Relaxed structures from a DFT study of RuCp2 adsorbed on bare NiAl(110)

They can include metastable forms and reference structures, such as a clean host or a free molecule. Learned potentials proposed many of the starting structures, and made any amorphous part.

A slab (Al32C10H10Ni32Ru), relaxed in r2SCAN+rVV10 with the first 32 atoms held:
85
Lattice="11.4299 0 0 -5.7149 8.0822 0 0 0 27" pbc="T T F"
Al 1.429 0 5
Al 4.286 0 5
Al 7.144 0 5
Al 10.001 0 5
Ni 0 2.021 5
Ni 2.857 2.021 5
Ni 5.715 2.021 5
Ni 8.572 2.021 5
Al -1.429 4.041 5
Al 1.429 4.041 5
Al 4.286 4.041 5
Al 7.144 4.041 5
Ni -2.857 6.062 5
Ni 0 6.062 5
Ni 2.857 6.062 5
Ni 5.715 6.062 5
Ni 0 0 7.021
Ni 2.857 0 7.021
Ni 5.715 0 7.021
Ni 8.572 0 7.021
Al -1.429 2.021 7.021
Al 1.429 2.021 7.021
Al 4.286 2.021 7.021
Al 7.144 2.021 7.021
Ni -2.857 4.041 7.021
Ni 0 4.041 7.021
Ni 2.857 4.041 7.021
Ni 5.715 4.041 7.021
Al -4.286 6.062 7.021
Al -1.429 6.062 7.021
Al 1.429 6.062 7.021
Al 4.286 6.062 7.021
Al 1.429 0.001 9.041
Al 4.286 0.001 9.044
Al 7.143 0.001 9.04
Al 10.001 0.001 9.041
Ni -0.002 2.021 9.016
Ni 2.857 2.021 9.015
Ni 5.715 2.021 9.014
Ni 8.575 2.021 9.016
Al -1.429 4.041 9.041
Al 1.429 4.041 9.041
Al 4.286 4.041 9.044
Al 7.143 4.041 9.04
Ni -2.858 6.063 9.013
Ni 0 6.063 9.012
Ni 2.857 6.061 9.012
Ni 5.715 6.061 9.012
Ni 0 0 10.944
Ni 2.854 0.001 10.948
Ni 5.718 0.001 10.948
Ni 8.572 -0.001 10.943
Ni -2.859 4.043 10.943
Ni 0 4.043 10.944
Ni 2.854 4.041 10.949
Ni 5.718 4.041 10.948
Al 1.428 2.021 11.14
Al 4.286 2.021 11.143
Al 7.144 2.021 11.139
Al -4.287 6.063 11.139
Al -1.429 6.066 11.139
Al 1.428 6.062 11.138
Al 4.287 6.059 11.139
Al -1.429 2.021 11.165
H 8.615 0.11 13.686
H 11.313 0.117 13.728
H -0.123 3.944 13.724
H 8.609 3.94 13.681
C 9.236 0.167 14.569
C 10.665 0.171 14.592
C -2.201 3.887 14.565
C -0.771 3.889 14.588
Ru 9.932 2.03 15.496
C 8.773 0.233 15.917
C -2.665 3.824 15.912
C -0.352 3.827 15.95
C 11.086 0.238 15.954
H 7.741 0.242 16.232
H 7.733 3.811 16.227
H 0.677 0.253 16.301
H 0.67 3.817 16.298
C 9.916 0.275 16.774
C -1.522 3.788 16.77
H -1.539 3.738 17.847
H 9.899 0.327 17.852

A slab (Al32C10H10Ni32Ru), relaxed in r2SCAN+rVV10 with the first 32 atoms held:
85
Lattice="11.4299 0 0 -5.7149 8.0822 0 0 0 27" pbc="T T F"
Al 1.429 0 5
Al 4.286 0 5
Al 7.144 0 5
Al 10.001 0 5
Ni 0 2.021 5
Ni 2.857 2.021 5
Ni 5.715 2.021 5
Ni 8.572 2.021 5
Al -1.429 4.041 5
Al 1.429 4.041 5
Al 4.286 4.041 5
Al 7.144 4.041 5
Ni -2.857 6.062 5
Ni 0 6.062 5
Ni 2.857 6.062 5
Ni 5.715 6.062 5
Ni 0 0 7.021
Ni 2.857 0 7.021
Ni 5.715 0 7.021
Ni 8.572 0 7.021
Al -1.429 2.021 7.021
Al 1.429 2.021 7.021
Al 4.286 2.021 7.021
Al 7.144 2.021 7.021
Ni -2.857 4.041 7.021
Ni 0 4.041 7.021
Ni 2.857 4.041 7.021
Ni 5.715 4.041 7.021
Al -4.286 6.062 7.021
Al -1.429 6.062 7.021
Al 1.429 6.062 7.021
Al 4.286 6.062 7.021
Al 1.43 0 9.042
Al 4.286 0 9.042
Al 7.143 0.001 9.041
Al 10.001 0.001 9.042
Ni -0.001 2.02 9.01
Ni 2.858 2.018 9.012
Ni 5.715 2.02 9.011
Ni 8.572 2.023 9.012
Al -1.43 4.041 9.042
Al 1.429 4.04 9.042
Al 4.287 4.04 9.042
Al 7.144 4.041 9.041
Ni -2.857 6.062 9.016
Ni 0 6.062 9.012
Ni 2.857 6.062 9.021
Ni 5.715 6.061 9.013
Ni -2.858 4.04 10.95
Ni -0.002 4.041 10.946
Ni 2.857 4.044 10.947
Ni 5.717 4.042 10.945
Ni -5.715 8.081 10.946
Ni 0.001 8.081 10.946
Ni 2.857 8.077 10.947
Ni 2.857 0.001 10.95
Al -1.429 2.02 11.137
Al 1.427 2.02 11.134
Al 4.29 2.02 11.138
Al 7.142 2.02 11.137
Al -4.286 6.062 11.139
Al -1.428 6.062 11.138
Al 1.422 6.061 11.143
Al 4.293 6.061 11.143
H 4.507 7.574 14.331
H 1.832 7.942 14.341
H 2.601 3.643 14.379
C 2.75 4.711 14.384
H 4.981 4.912 14.356
C 4.011 5.385 14.368
H 0.656 5.511 14.384
C 1.718 5.703 14.378
C 3.759 6.796 14.358
C 2.342 6.992 14.365
Ru 2.925 5.935 16.176
H 2.631 3.677 18.008
C 2.771 4.747 17.996
H 5 4.966 17.989
C 4.026 5.43 17.986
H 0.674 5.532 17.991
C 1.734 5.73 17.987
C 3.764 6.834 17.972
C 2.348 7.02 17.973
H 4.506 7.617 17.964
H 1.832 7.967 17.966

A slab (Al32C10H10Ni32Ru), relaxed in rev-vdW-DF2 with the first 32 atoms held:
85
Lattice="11.5225 0 0 -5.7612 8.1476 0 0 0 27.2187" pbc="T T F"
Al 1.441 0 5.04
Al 4.321 0 5.04
Al 7.202 0 5.04
Al 10.082 0 5.04
Ni 0 2.037 5.04
Ni 2.88 2.037 5.04
Ni 5.761 2.037 5.04
Ni 8.641 2.037 5.04
Al -1.441 4.074 5.04
Al 1.441 4.074 5.04
Al 4.321 4.074 5.04
Al 7.202 4.074 5.04
Ni -2.88 6.111 5.04
Ni 0 6.111 5.04
Ni 2.88 6.111 5.04
Ni 5.761 6.111 5.04
Ni 0 0 7.078
Ni 2.88 0 7.078
Ni 5.761 0 7.078
Ni 8.641 0 7.078
Al -1.441 2.037 7.078
Al 1.441 2.037 7.078
Al 4.321 2.037 7.078
Al 7.202 2.037 7.078
Ni -2.88 4.074 7.078
Ni 0 4.074 7.078
Ni 2.88 4.074 7.078
Ni 5.761 4.074 7.078
Al -4.321 6.111 7.078
Al -1.441 6.111 7.078
Al 1.441 6.111 7.078
Al 4.321 6.111 7.078
Al 1.442 0.001 9.115
Al 4.321 0 9.12
Al 7.199 0.001 9.116
Al 10.082 0.002 9.116
Ni -0.001 2.037 9.084
Ni 2.882 2.037 9.084
Ni 5.76 2.037 9.084
Ni 8.643 2.037 9.084
Al -1.44 4.073 9.116
Al 1.442 4.074 9.115
Al 4.321 4.074 9.12
Al 7.2 4.074 9.116
Ni -2.881 6.111 9.082
Ni 0 6.111 9.081
Ni 2.881 6.111 9.081
Ni 5.762 6.111 9.081
Ni 2.878 0.001 11.042
Ni 5.764 0.002 11.043
Ni 8.641 -0.001 11.034
Ni -2.882 4.076 11.033
Ni 0.002 4.076 11.033
Ni 2.878 4.074 11.043
Ni 5.764 4.074 11.042
Ni -5.759 8.147 11.033
Al 1.439 2.037 11.24
Al 4.321 2.038 11.245
Al 7.203 2.038 11.24
Al -4.321 6.111 11.24
Al -1.441 6.114 11.239
Al 1.44 6.112 11.239
Al 4.321 6.109 11.239
Al -1.44 2.038 11.267
H -0.056 0.121 13.804
H 8.755 0.13 13.807
H -2.754 3.966 13.808
H -0.043 3.959 13.807
C 9.395 0.184 14.688
C 10.829 0.178 14.686
C -2.115 3.908 14.689
C -0.681 3.904 14.688
Ru -1.403 2.043 15.612
C 8.953 0.247 16.048
C 11.275 0.238 16.046
C -2.558 3.847 16.049
C -0.237 3.84 16.049
H 0.787 0.241 16.378
H 7.919 0.257 16.384
H 0.798 3.83 16.382
H 7.93 3.842 16.383
C 10.115 0.28 16.889
C -1.397 3.806 16.891
H 10.115 0.324 17.975
H -1.399 3.76 17.977

A slab (Al32C10H10Ni32Ru), relaxed in vdW-DF2 with the first 32 atoms held:
85
Lattice="11.7522 0 0 -5.8761 8.3101 0 0 0 27.7614" pbc="T T F"
Al 1.469 0 5.141
Al 4.407 0 5.141
Al 7.346 0 5.141
Al 10.283 0 5.141
Ni 0 2.078 5.141
Ni 2.938 2.078 5.141
Ni 5.876 2.078 5.141
Ni 8.814 2.078 5.141
Al -1.469 4.155 5.141
Al 1.469 4.155 5.141
Al 4.407 4.155 5.141
Al 7.346 4.155 5.141
Ni -2.938 6.233 5.141
Ni 0 6.233 5.141
Ni 2.938 6.233 5.141
Ni 5.876 6.233 5.141
Ni 0 0 7.219
Ni 2.938 0 7.219
Ni 5.876 0 7.219
Ni 8.814 0 7.219
Al -1.469 2.078 7.219
Al 1.469 2.078 7.219
Al 4.407 2.078 7.219
Al 7.346 2.078 7.219
Ni -2.938 4.155 7.219
Ni 0 4.155 7.219
Ni 2.938 4.155 7.219
Ni 5.876 4.155 7.219
Al -4.407 6.233 7.219
Al -1.469 6.233 7.219
Al 1.469 6.233 7.219
Al 4.407 6.233 7.219
Ni 0.001 2.076 9.251
Ni 2.939 2.076 9.254
Ni 5.875 2.076 9.254
Ni 8.814 2.076 9.252
Al -1.469 4.153 9.31
Al 1.471 4.154 9.311
Al 4.407 4.154 9.314
Al 7.344 4.154 9.31
Ni -2.938 6.231 9.252
Ni 0 6.231 9.252
Ni 2.938 6.231 9.252
Ni 5.877 6.231 9.252
Al -4.405 8.309 9.31
Al -1.469 8.309 9.314
Al 1.467 8.309 9.31
Al 4.408 8.309 9.309
Ni 0.002 4.154 11.276
Ni 2.936 4.152 11.283
Ni 5.879 4.152 11.282
Ni 8.814 4.153 11.276
Ni -5.873 8.306 11.274
Ni -2.94 8.309 11.283
Ni 0.002 8.308 11.283
Ni 2.937 8.306 11.274
Al 1.468 2.075 11.476
Al 4.407 2.075 11.479
Al 7.347 2.075 11.475
Al 10.284 2.074 11.479
Al -1.469 6.232 11.475
Al 1.469 6.23 11.475
Al 4.408 6.228 11.472
Al 7.346 6.23 11.476
H -0.024 0.048 14.346
H 9.026 0.045 14.26
H -2.724 3.976 14.289
H -0.022 3.973 14.379
C 9.632 0.078 15.153
C 11.068 0.079 15.198
C -2.12 3.927 15.182
C -0.684 3.925 15.23
Ru 10.317 1.994 16.141
C 9.144 0.104 16.502
C -2.61 3.879 16.53
C 11.467 0.106 16.577
C -0.286 3.876 16.608
H 8.108 0.095 16.801
H 8.106 3.882 16.826
H 0.73 0.099 16.942
H 0.728 3.878 16.975
C 10.279 0.121 17.383
C -1.477 3.848 17.412
H 10.244 0.129 18.461
H -1.513 3.823 18.49
